Relaxed crystal structures

V7W (R-3m), relaxed in r2SCAN:
{"group": "R-3m", "cell": {"a": 8.506, "c": 10.488}, "sites": [["V", "6c", 0, 0, 0.1232], ["V", "18h", 0.166, 0.834, 0.2074], ["V", "18h", 0.1654, 0.8346, 0.9572], ["W", "6c", 0, 0, 0.3732]]}

TiGa6 (P63/mmc), relaxed in r2SCAN:
{"group": "P6_3/mmc", "cell": {"a": 5.547, "c": 8.906}, "sites": [["Ti", "2c", "1/3", "2/3", 0.25], ["Ga", "6g", 0.5, 0, 0], ["Ga", "6h", 0.8427, 0.6854, 0.25]]}

TiGa6 (I4/mmm), relaxed in r2SCAN:
{"group": "I4/mmm", "cell": {"a": 3.791, "c": 64.499}, "sites": [["Ti", "4e", 0, 0, 0.1485], ["Ti", "4e", 0, 0, 0.2838], ["Ga", "2a", 0, 0, 0], ["Ga", "2b", 0, 0, 0.5], ["Ga", "8g", 0, 0.5, 0.0369], ["Ga", "4e", 0, 0, 0.0709], ["Ga", "4e", 0, 0, 0.4157], ["Ga", "8g", 0, 0.5, 0.1163], ["Ga", "4e", 0, 0, 0.3498], ["Ga", "8g", 0, 0.5, 0.1827], ["Ga", "4e", 0, 0, 0.2168], ["Ga", "4d", 0, 0.5, 0.25]]}

NbAs (I41md), relaxed in r2SCAN:
{"group": "I4_1md", "cell": {"a": 3.458, "c": 11.763}, "sites": [["Nb", "4a", 0, 0, 0], ["As", "4a", 0, 0, 0.4178]]}

LaCu (Pnma), no spin, relaxed in r2SCAN:
{"group": "Pnma", "cell": {"a": 7.667, "b": 4.617, "c": 5.556}, "sites": [["La", "4c", 0.1749, 0.25, 0.0935], ["Cu", "4c", 0.032, 0.25, 0.5961]]}

LaCu (Cmcm), no spin, relaxed in r2SCAN:
{"group": "Cmcm", "cell": {"a": 4.085, "b": 10.571, "c": 4.598}, "sites": [["La", "4c", 0, 0.144, 0.25], ["Cu", "4c", 0, 0.4401, 0.25]]}
